Relaxed structures from a DFT study of these cases:
- W on In's site with added H near the interface of amorphous HfO2 on amorphous In3GaZn2O8
- W on In's site near the interface of amorphous HfO2 on amorphous In3GaZn2O8

They can include metastable forms and reference structures, such as a clean host or a free molecule. Learned potentials proposed many of the starting structures, and made any amorphous part.

A periodic cell (Ga10HHf40In29O160WZn20, charge +1, net moment 1 μB), relaxed in r2SCAN:
261
Lattice="11 0 0 0 11 0 0 0 26.6804" pbc="T T T"
In 1.727 9.245 0.227
O 4.35 5.746 0.334
O 5.063 0.031 0.495
Ga 0.836 4.09 0.744
O 3.47 8.26 0.721
O 10.509 5.405 0.923
In 9.628 1.834 0.962
Zn 5.088 1.891 1.075
O 0.406 7.802 1.136
O 7.003 5.292 1.436
Zn 6.891 7.37 1.411
O 7.385 9.675 1.476
O 8.838 7.347 1.57
In 9.573 9.41 1.776
O 0.658 10.269 1.822
In 1.912 0.982 1.863
O 0.583 2.614 1.915
In 4.884 9.509 1.925
O 1.945 5.069 1.974
In 3.659 6.518 2.119
Zn 7.197 0.43 2.289
In 8.881 5.269 2.35
O 3.573 2.19 2.393
Ga 0.73 6.46 2.409
O 9.197 0.42 2.504
O 6.419 2.278 2.534
Zn 5.921 4.123 2.478
O 9.136 3.204 2.783
O 5.391 7.617 2.77
O 3.121 10.441 2.823
Zn 3.018 3.814 3.285
O 2.105 7.365 3.306
O 4.601 5.032 3.488
In 1.484 9.295 3.55
O 5.758 10.706 3.552
O 10.501 5.934 3.668
Zn 4.208 0.861 3.79
O 10.228 9.089 3.851
Zn 7.749 2.43 3.994
In 10.982 3.38 3.995
O 0.592 1.299 4.297
O 7.884 5.634 4.257
In 9.902 0.092 4.547
In 5.784 6.585 4.677
In 9.247 7.384 4.677
O 1.841 3.993 4.769
O 7.295 8.107 4.925
O 7.978 0.684 5.008
In 6.61 9.949 5.33
O 3.465 1.359 5.451
O 3.811 6.937 5.644
O 1.84 9.589 5.557
O 7.05 3.108 5.704
O 9.785 3.703 5.655
Ga 8.089 4.666 5.879
In 1.508 1.018 6.173
In 2.588 5.281 6.209
Ga 3.241 8.553 6.273
O 6.324 5.537 6.404
O 4.701 9.71 6.352
O 10.011 7.87 6.555
O 10.623 10.928 6.561
Zn 5.481 3.647 6.832
Ga 4.242 0.448 6.851
In 7.565 1.429 7.013
Zn 0.45 9.094 7.022
O 7.302 10.362 7.276
O 5.503 1.623 7.419
O 3.825 4.287 7.508
O 8.818 5.298 7.518
O 1.024 5.454 7.54
In 10.575 3.929 7.665
O 2.25 8.248 7.824
O 2.723 0.293 7.877
O 0.832 2.183 7.892
Ga 9.217 7.038 7.942
O 9.063 2.323 8.076
Zn 6.521 6.002 8.264
In 10.304 0.623 8.536
O 7.595 7.541 8.706
O 6.342 4.091 8.818
Zn 1.51 6.702 8.94
O 0.329 9.763 9.004
In 6.805 9.482 9.077
Zn 2.12 1.921 9.325
H 4.074 8.059 9.312
Zn 5.395 1.332 9.412
O 10.471 7.086 9.387
In 2.554 9.784 9.369
In 4.348 4.423 9.553
O 7.238 1.387 9.748
O 4.913 10.455 9.703
In 8.036 3.382 9.785
O 10.054 4.218 9.821
O 8.735 10.017 9.824
O 3.944 2.432 9.89
O 5.359 6.334 10.035
Ga 10.163 8.866 10.214
O 2.861 5.757 10.261
O 10.36 1.143 10.528
O 2.043 7.936 10.618
O 2.319 0.362 10.727
Ga 9.8 5.881 10.785
W 3.95 7.448 10.888
O 5.97 8.637 11.024
O 1.628 2.966 11.109
O 8.04 5.189 11.218
In 8.418 0.613 11.26
O 9.058 7.653 11.358
In 7.028 6.933 11.474
In 10.627 2.982 11.654
Ga 5.056 10.164 11.675
Zn 0.718 0.285 11.767
In 3.521 1.887 11.924
O 8.536 2.668 11.859
O 10.911 9.479 11.914
In 2.04 4.811 12.035
O 3.578 9.035 12.031
O 3.994 3.986 12.137
O 10.919 5.305 12.149
O 5.445 0.896 12.257
O 5.089 6.731 12.587
In 1.459 8.328 12.805
O 7.96 10.497 12.926
Zn 8.088 4.158 12.988
O 10.86 1.373 13.145
In 9.176 8.768 13.162
Ga 4.872 5.033 13.305
O 2.23 6.446 13.431
O 2.656 0.953 13.576
O 6.386 4.156 13.783
O 7.62 7.47 13.791
O 5.277 9.865 13.755
O 1.196 3.852 13.875
O 10.71 7.579 13.929
Zn 5.79 8.015 14.025
Hf 6.388 0.443 14.25
O 9.29 4.625 14.394
Hf 0.107 5.63 14.376
Zn 3.413 10.332 14.38
Hf 1.237 2 14.681
O 2.27 8.741 14.735
Zn 9.861 0.699 14.759
O 5.21 1.938 15.09
O 4.293 5.262 15.052
O 8.13 0.402 15.331
Hf 3.115 6.946 15.43
O 0.543 10.919 15.392
Zn 8.278 6.671 15.469
O 10.475 2.411 15.657
O 4.889 7.956 15.707
Hf 5.847 3.888 15.776
O 1.521 5.798 15.941
O 2.489 2.393 16.219
O 10.032 5.979 16.234
O 5.918 10.803 16.207
O 7.534 2.788 16.309
O 3.157 10.719 16.312
Hf 9.306 3.879 16.407
O 6.964 5.46 16.355
Hf 1.401 9.718 16.697
Hf 4.362 1.222 16.867
O 7.681 7.982 16.927
Hf 5.834 8.944 17.208
Hf 7.805 0.91 17.295
O 2.521 7.805 17.317
O 4.712 3.402 17.351
O 10.834 8.298 17.37
O 0.119 4.101 17.607
O 9.496 10.689 17.622
Hf 0.635 6.416 17.699
Hf 2.004 3.318 17.911
O 8.627 4.639 18.184
O 5.978 1.284 18.325
O 9.228 2.065 18.254
Hf 7.087 6.016 18.332
Hf 9.055 8.809 18.296
O 5.352 7.403 18.434
O 4.513 9.908 18.525
O 7.247 10.016 18.517
O 1.308 10.67 18.478
O 3.369 1.896 18.672
O 2.184 5.161 18.744
O 0.893 2.128 19.118
Hf 10.485 0.558 19.228
O 5.998 4.827 19.344
Hf 10.029 3.671 19.438
O 8.353 7.2 19.447
Hf 3.622 8.152 19.387
Hf 5.253 3.008 19.453
O 10.673 5.872 19.507
O 1.493 7.712 19.743
O 10.023 9.488 19.965
Hf 5.917 10.711 20.037
Hf 2.508 0.677 20.087
O 6.836 2.452 20.516
O 4.527 1.046 20.72
O 9.822 1.937 20.704
O 8.698 4.52 20.717
Hf 1.526 5.773 20.654
O 3.634 6.581 20.657
O 2.726 9.706 20.729
O 5.094 9.048 20.916
O 0.641 0.183 21
O 0.474 3.992 21.035
O 4.29 3.703 21.139
Hf 9.289 6.362 21.134
Hf 0.704 9.076 21.187
O 7.35 10.677 21.379
O 2.3 1.933 21.705
O 0.096 6.982 21.882
Hf 7.493 3.497 22.005
Hf 0.314 2.144 22.076
O 8.022 7.625 22.077
Hf 4.402 5.503 22.224
O 6.413 5.215 22.389
O 2.26 5.64 22.542
Hf 4.152 2.163 22.645
Hf 3.905 9.14 22.591
Hf 8.205 9.536 22.664
O 1.961 8.567 22.819
O 10.219 9.409 22.785
O 4.195 0.041 23.104
O 8.863 5.378 23.073
O 6.189 2.371 23.254
O 8.903 2.62 23.277
O 4.796 7.375 23.278
O 4.038 4.065 23.628
O 0.605 0.678 23.709
O 0.436 3.262 23.806
Hf 7.264 6.596 23.802
Hf 1.348 6.871 23.828
O 8.616 10.927 24.249
O 7.272 8.653 24.266
O 3.213 1.851 24.545
Hf 9.725 4.219 24.544
Hf 7.528 1.716 24.678
Hf 10.505 10.263 24.682
O 6.139 0.194 24.906
O 10.936 5.913 24.915
O 3.74 9.208 24.858
O 5.764 5.805 25.002
O 2.8 6.309 25.059
Hf 4.13 0.134 25.241
Hf 1.166 1.916 25.246
O 0.573 8.507 25.232
O 8.046 3.522 25.487
O 8.411 6.271 25.489
Hf 3.863 4.317 25.601
Hf 4.486 7.384 25.588
Hf 7.276 9.905 26.071
O 10.832 0.597 26.179
O 10.601 3.143 26.201
O 9.283 9.164 26.221
O 5.306 3.149 26.337
O 2.178 3.499 26.296
Zn 6.761 4.69 26.307
Hf 10.029 7.12 26.362
O 2.376 0.311 26.466
O 7.93 0.972 26.64
O 6.033 8.302 26.566

A periodic cell (Ga10HHf40In29O160WZn20, charge +1, net moment 1 μB), relaxed in r2SCAN:
261
Lattice="11 0 0 0 11 0 0 0 26.6804" pbc="T T T"
O 4.333 5.718 0.326
In 1.726 9.246 0.268
O 5.059 10.998 0.505
Ga 0.841 4.077 0.737
O 3.474 8.242 0.717
In 9.624 1.834 0.938
O 10.51 5.382 0.898
Zn 5.026 1.871 1.056
O 0.411 7.768 1.118
O 6.987 5.293 1.412
Zn 6.904 7.385 1.407
O 7.421 9.627 1.453
O 8.856 7.324 1.56
In 9.609 9.375 1.786
O 0.545 2.615 1.887
In 4.847 9.493 1.949
O 0.692 10.2 1.896
In 1.841 0.958 2.02
O 1.929 5.018 2.02
In 3.654 6.484 2.112
Zn 7.214 0.419 2.193
In 8.868 5.261 2.316
O 9.224 0.398 2.45
O 3.536 2.174 2.381
Zn 5.899 4.106 2.427
Ga 0.73 6.445 2.402
O 6.379 2.255 2.49
O 5.39 7.596 2.746
O 9.106 3.197 2.753
O 3.127 10.412 2.93
Zn 3.01 3.777 3.341
O 2.114 7.325 3.296
O 4.583 4.999 3.467
O 5.801 10.701 3.493
Zn 4.289 0.887 3.749
O 10.516 5.875 3.665
In 1.537 9.24 3.696
Zn 7.706 2.411 3.933
In 10.955 3.447 3.947
O 10.259 9.079 3.886
O 0.694 1.315 4.182
O 7.893 5.633 4.221
In 9.965 0.144 4.473
In 5.787 6.557 4.629
In 9.248 7.372 4.686
O 8.022 0.692 4.925
O 1.846 3.825 4.894
O 7.281 8.069 4.943
In 6.657 9.95 5.266
O 3.539 1.45 5.39
O 7.041 3.095 5.654
O 9.802 3.708 5.66
O 3.865 6.887 5.655
Ga 8.087 4.642 5.82
O 1.865 9.253 5.751
In 1.558 1.452 6.121
In 2.616 5.264 6.217
O 6.289 5.441 6.327
O 4.743 9.762 6.294
Ga 3.397 8.469 6.441
O 10.729 0.152 6.473
O 9.935 7.982 6.563
Ga 4.267 0.491 6.775
In 7.63 1.463 6.916
Zn 5.453 3.637 6.916
Zn 0.318 9.278 6.918
O 7.422 10.399 7.173
O 5.553 1.636 7.404
O 8.782 5.39 7.448
O 1.028 5.571 7.498
O 3.769 4.29 7.618
In 10.54 4.046 7.68
O 2.75 0.463 7.811
O 0.845 2.354 7.923
Ga 9.223 7.106 7.964
O 9.038 2.392 8.094
Zn 6.544 6.038 8.088
O 2.997 8.109 8.241
In 10.341 0.673 8.492
O 7.583 7.574 8.771
O 0.51 9.809 8.846
O 6.28 4.188 8.909
Zn 1.546 6.809 8.879
In 7.024 9.685 9.033
H 4.501 7.237 9.18
Zn 2.171 2.009 9.302
O 10.53 7.119 9.329
In 2.703 9.933 9.288
Zn 5.384 1.363 9.368
O 5.169 6.594 9.509
O 9.022 10.126 9.623
O 4.966 10.402 9.636
O 7.237 1.258 9.737
In 4.267 4.578 9.658
In 7.967 3.378 9.773
O 9.984 4.321 9.822
O 3.978 2.509 9.903
Ga 10.381 8.908 10.19
O 10.419 1.262 10.472
O 2.649 5.991 10.533
O 1.578 8.252 10.621
O 2.373 0.415 10.716
Ga 9.742 5.962 10.8
In 6.817 7.077 10.984
In 8.535 0.598 11.223
O 1.615 2.94 11.167
O 7.904 5.324 11.19
O 9.093 7.692 11.236
O 6.746 9.136 11.169
In 10.563 3.062 11.592
Ga 5.325 10.237 11.563
Zn 0.747 0.402 11.708
O 8.489 2.725 11.792
W 2.85 7.653 11.75
O 3.799 9.143 11.75
In 3.589 1.89 11.924
O 10.618 9.755 11.938
O 4.035 4.066 12.072
In 2.005 4.72 12.116
O 10.863 5.309 12.187
O 5.485 0.953 12.26
O 5.101 6.846 12.426
Zn 8.024 4.263 12.914
In 8.888 8.783 12.986
O 8.041 10.741 13.018
O 10.893 1.464 13.145
Ga 4.902 5.177 13.243
O 2.606 6.519 13.28
In 0.975 8.972 13.445
O 2.65 0.991 13.6
O 5.274 9.893 13.71
O 6.359 4.216 13.768
O 7.592 7.518 13.929
O 10.489 7.585 13.939
Zn 5.767 8.02 13.936
O 1.23 4.001 13.973
Hf 6.415 0.457 14.268
O 9.287 4.466 14.387
Hf 10.927 5.681 14.377
Zn 3.484 10.405 14.438
Hf 1.243 2.149 14.619
Zn 9.884 0.572 14.699
O 2.46 8.702 14.941
O 4.299 5.265 15.026
O 5.209 1.944 15.08
O 0.395 10.327 15.113
O 8.142 0.355 15.41
Zn 8.219 6.719 15.538
Hf 3.215 6.945 15.57
O 10.542 2.235 15.699
Hf 5.839 3.896 15.747
O 4.989 7.946 15.707
O 1.435 5.983 15.819
O 2.478 2.435 16.202
O 9.942 5.915 16.238
O 5.867 10.784 16.199
O 7.525 2.761 16.296
O 3.049 10.815 16.327
Hf 9.314 3.768 16.409
O 6.921 5.457 16.385
Hf 1.431 9.605 16.758
Hf 4.374 1.232 16.867
O 7.696 7.958 17.016
Hf 5.867 8.936 17.234
Hf 7.824 0.882 17.323
O 4.702 3.396 17.342
O 2.58 7.821 17.41
O 10.845 8.224 17.426
O 0.146 4.081 17.559
O 9.54 10.661 17.645
Hf 0.577 6.318 17.677
Hf 2.036 3.288 17.924
O 9.258 2.06 18.224
O 8.642 4.597 18.159
O 5.981 1.274 18.323
Hf 9.078 8.791 18.342
Hf 7.108 5.993 18.351
O 5.364 7.389 18.446
O 4.526 9.9 18.529
O 7.271 10.029 18.525
O 1.308 10.638 18.485
O 3.382 1.872 18.675
O 2.171 5.172 18.683
O 0.904 2.109 19.111
Hf 10.503 0.539 19.243
Hf 10.044 3.653 19.44
O 6.007 4.807 19.354
Hf 3.647 8.144 19.424
Hf 5.269 2.993 19.459
O 10.676 5.838 19.506
O 8.377 7.171 19.476
O 1.516 7.711 19.802
O 10.026 9.482 20.005
Hf 2.522 0.662 20.104
Hf 5.925 10.707 20.051
O 6.85 2.424 20.514
O 3.654 6.526 20.63
O 4.535 1.032 20.729
O 9.834 1.927 20.696
O 8.701 4.492 20.699
Hf 1.543 5.769 20.651
O 2.746 9.706 20.751
O 5.108 9.035 20.925
O 0.655 0.172 21.009
O 0.494 3.974 21.023
O 4.295 3.678 21.134
Hf 9.3 6.327 21.161
Hf 0.721 9.063 21.214
O 7.364 10.659 21.382
O 2.308 1.919 21.713
O 0.108 6.953 21.886
Hf 7.508 3.474 22.009
Hf 0.323 2.129 22.091
O 8.038 7.599 22.083
Hf 4.412 5.482 22.223
O 6.421 5.188 22.384
O 2.273 5.632 22.531
Hf 3.921 9.131 22.616
Hf 4.16 2.144 22.658
Hf 8.225 9.514 22.662
O 1.979 8.551 22.828
O 10.237 9.378 22.799
O 4.199 0.033 23.116
O 8.859 5.338 23.063
O 6.2 2.35 23.248
O 8.92 2.59 23.269
O 4.813 7.352 23.268
O 4.04 4.041 23.616
O 0.613 0.662 23.722
O 0.457 3.244 23.803
Hf 7.259 6.576 23.804
Hf 1.356 6.855 23.834
O 7.278 8.636 24.249
O 8.625 10.904 24.248
Hf 9.741 4.186 24.538
O 3.225 1.837 24.561
Hf 7.53 1.685 24.678
Hf 10.518 10.235 24.697
O 6.138 0.172 24.913
O 10.935 5.892 24.895
O 3.76 9.186 24.851
O 5.758 5.775 24.995
O 2.808 6.281 25.043
O 0.596 8.486 25.237
Hf 4.128 0.111 25.265
Hf 1.183 1.878 25.274
O 8.053 3.495 25.477
O 8.412 6.252 25.475
Hf 3.866 4.292 25.59
Hf 4.486 7.361 25.596
Hf 7.288 9.868 26.06
O 10.84 0.556 26.196
O 10.605 3.112 26.176
O 9.295 9.132 26.2
O 5.308 3.125 26.323
O 2.172 3.502 26.28
Zn 6.768 4.664 26.294
Hf 10.037 7.102 26.345
O 2.379 0.299 26.492
O 6.048 8.27 26.533
O 7.922 0.949 26.64

A periodic cell (Ga10HHf40In29O160WZn20, charge +3, net moment 1 μB), relaxed in r2SCAN:
261
Lattice="11 0 0 0 11 0 0 0 26.6804" pbc="T T T"
O 4.344 5.734 0.337
In 1.73 9.252 0.27
O 5.074 0.009 0.526
Ga 0.843 4.083 0.749
O 3.476 8.254 0.74
In 9.636 1.832 0.948
O 10.523 5.397 0.92
Zn 5.045 1.882 1.058
O 0.413 7.785 1.141
O 6.993 5.301 1.429
Zn 6.914 7.393 1.419
O 7.429 9.632 1.475
O 8.864 7.333 1.597
In 9.619 9.386 1.795
O 0.569 2.619 1.915
O 0.704 10.209 1.92
In 1.871 0.955 1.986
O 1.939 5.029 2.025
In 4.862 9.496 1.958
In 3.659 6.497 2.118
Zn 7.215 0.427 2.186
In 8.878 5.259 2.317
O 3.552 2.17 2.388
Zn 5.901 4.109 2.426
Ga 0.734 6.449 2.411
O 9.232 0.404 2.473
O 6.379 2.257 2.517
O 9.12 3.197 2.769
O 5.396 7.601 2.772
O 3.14 10.417 2.947
Zn 3.01 3.783 3.302
O 2.12 7.316 3.325
O 4.587 5.002 3.479
O 5.812 10.701 3.522
O 10.527 5.873 3.68
In 1.557 9.238 3.699
Zn 4.298 0.891 3.755
Zn 7.725 2.388 3.934
In 10.969 3.434 3.947
O 10.277 9.08 3.905
O 0.686 1.311 4.225
O 7.911 5.629 4.227
In 9.976 0.132 4.488
In 5.8 6.547 4.627
In 9.262 7.365 4.675
O 8.037 0.67 4.943
O 1.861 3.817 4.867
O 7.298 8.052 4.974
In 6.669 9.932 5.278
O 3.546 1.425 5.413
O 7.065 3.067 5.662
O 9.814 3.684 5.663
O 3.881 6.872 5.697
Ga 8.103 4.623 5.809
O 1.882 9.244 5.768
In 1.571 1.402 6.138
In 2.638 5.234 6.178
O 6.296 5.411 6.308
O 4.762 9.733 6.33
O 10.739 0.107 6.506
Ga 3.405 8.455 6.465
O 9.957 7.955 6.561
Ga 4.284 0.466 6.787
In 7.649 1.432 6.922
Zn 5.47 3.594 6.864
Zn 0.337 9.244 6.937
O 7.457 10.367 7.186
O 5.576 1.6 7.415
O 8.782 5.37 7.445
O 1.05 5.514 7.464
O 3.785 4.228 7.564
In 10.548 4.01 7.67
O 2.773 0.429 7.834
O 0.857 2.318 7.923
Ga 9.236 7.087 7.958
O 9.059 2.352 8.097
Zn 6.589 6.005 8.056
O 2.994 8.082 8.287
In 10.361 0.629 8.515
Zn 1.53 6.776 8.819
O 7.6 7.557 8.778
O 6.307 4.155 8.891
O 0.566 9.752 8.889
H 4.519 7.194 9.119
In 7.078 9.688 9.061
Zn 2.186 1.982 9.298
O 10.562 7.075 9.3
In 2.749 9.915 9.32
Zn 5.405 1.326 9.385
O 5.184 6.552 9.457
In 4.291 4.524 9.586
O 7.264 1.192 9.73
O 9.078 10.088 9.672
O 5.015 10.358 9.655
In 7.983 3.341 9.755
O 9.983 4.293 9.806
O 3.994 2.479 9.901
Ga 10.456 8.857 10.231
O 2.705 5.912 10.441
O 10.428 1.252 10.48
O 2.397 0.396 10.722
Ga 9.756 5.939 10.773
O 1.484 8.127 10.831
In 6.796 7.033 10.932
O 1.6 2.901 11.147
In 8.556 0.596 11.247
O 7.912 5.325 11.179
O 9.165 7.682 11.208
O 6.778 9.082 11.218
In 10.548 3.055 11.601
W 2.966 7.495 11.647
Ga 5.324 10.184 11.596
Zn 0.779 0.438 11.719
O 3.771 9.091 11.685
O 8.47 2.723 11.777
In 3.597 1.871 11.931
O 10.67 9.766 11.989
O 4.008 4.034 12.079
In 1.987 4.672 12.096
O 5.483 0.934 12.247
O 10.866 5.282 12.158
O 5.042 6.797 12.367
Zn 7.995 4.261 12.908
In 8.752 8.754 12.911
O 8.054 10.742 13.041
O 10.854 1.458 13.149
Ga 4.889 5.136 13.241
O 2.548 6.512 13.202
O 2.596 0.966 13.575
In 0.735 9.102 13.629
O 5.269 9.874 13.657
O 6.339 4.196 13.782
O 7.524 7.444 13.879
O 10.394 7.577 13.903
Zn 5.721 7.993 13.929
O 1.206 3.986 13.962
Hf 6.373 0.473 14.284
Hf 10.887 5.67 14.347
O 9.266 4.452 14.364
Zn 3.49 10.416 14.42
Hf 1.207 2.141 14.638
O 2.451 8.718 14.64
Zn 9.801 0.644 14.704
O 4.259 5.304 14.999
O 5.169 1.954 15.085
O 0.335 10.417 15.227
O 8.079 0.4 15.43
Zn 8.183 6.744 15.537
Hf 3.159 6.992 15.476
O 10.503 2.265 15.695
O 4.92 7.984 15.683
Hf 5.8 3.915 15.776
O 1.391 6.028 15.755
O 2.44 2.405 16.212
O 9.91 5.931 16.203
O 5.783 10.771 16.158
O 7.484 2.803 16.318
O 3.012 10.777 16.3
Hf 9.284 3.802 16.415
O 6.874 5.489 16.386
Hf 4.321 1.224 16.874
Hf 1.392 9.656 16.86
O 7.668 7.993 17
Hf 5.83 8.953 17.225
O 4.63 3.41 17.338
O 2.507 7.883 17.295
Hf 7.802 0.932 17.354
O 10.797 8.25 17.429
O 0.136 4.116 17.536
Hf 0.555 6.343 17.649
O 9.509 10.709 17.68
Hf 2.028 3.314 17.926
O 9.232 2.115 18.23
O 8.634 4.654 18.152
O 5.945 1.294 18.308
Hf 7.084 6.022 18.355
O 5.329 7.412 18.435
Hf 9.041 8.828 18.358
O 4.497 9.929 18.521
O 7.229 10.057 18.512
O 1.278 10.675 18.532
O 3.35 1.874 18.683
O 2.151 5.214 18.656
O 0.874 2.155 19.118
Hf 10.464 0.59 19.284
O 5.985 4.817 19.331
Hf 10.039 3.704 19.441
Hf 5.244 3.009 19.468
O 10.669 5.885 19.489
O 8.346 7.208 19.482
Hf 3.659 8.179 19.465
O 1.538 7.761 19.789
O 10.013 9.51 20.014
Hf 5.899 10.728 20.055
Hf 2.499 0.708 20.151
O 6.835 2.435 20.505
Hf 1.539 5.811 20.643
O 3.652 6.537 20.632
O 4.518 1.056 20.742
O 9.802 1.985 20.71
O 8.68 4.534 20.689
O 2.725 9.756 20.782
O 5.072 9.045 20.916
O 0.621 0.219 21.035
O 0.478 4.02 21.026
O 4.291 3.697 21.144
Hf 9.292 6.363 21.161
Hf 0.708 9.096 21.226
O 7.336 10.657 21.384
O 2.291 1.961 21.747
O 0.109 6.992 21.869
Hf 7.512 3.483 22.001
Hf 0.297 2.176 22.114
O 8.029 7.623 22.096
Hf 4.41 5.503 22.235
O 6.423 5.199 22.391
O 2.266 5.656 22.528
Hf 3.902 9.156 22.641
Hf 4.16 2.17 22.678
Hf 8.212 9.535 22.681
O 1.966 8.576 22.845
O 10.226 9.4 22.812
O 4.199 0.055 23.133
O 8.872 5.363 23.066
O 6.206 2.367 23.254
O 8.926 2.615 23.278
O 4.8 7.376 23.274
O 4.039 4.063 23.63
O 0.598 0.691 23.735
O 0.457 3.277 23.827
Hf 7.27 6.585 23.811
Hf 1.36 6.867 23.841
O 7.278 8.645 24.273
O 8.621 10.923 24.269
O 3.227 1.856 24.583
Hf 9.733 4.217 24.557
Hf 7.531 1.706 24.69
Hf 10.517 10.253 24.707
O 6.141 0.193 24.932
O 10.941 5.913 24.913
O 3.754 9.206 24.871
O 5.764 5.8 25.002
O 2.81 6.298 25.056
Hf 4.134 0.131 25.28
Hf 1.182 1.901 25.28
O 0.593 8.502 25.253
O 8.055 3.508 25.497
O 8.424 6.25 25.492
Hf 3.864 4.308 25.604
Hf 4.491 7.377 25.603
Hf 7.288 9.882 26.076
O 10.854 0.567 26.218
O 10.606 3.127 26.2
O 9.297 9.145 26.223
O 5.313 3.148 26.343
O 2.179 3.51 26.302
Zn 6.77 4.688 26.301
Hf 10.045 7.118 26.359
O 2.39 0.311 26.519
O 6.041 8.29 26.565
O 7.922 0.962 26.667
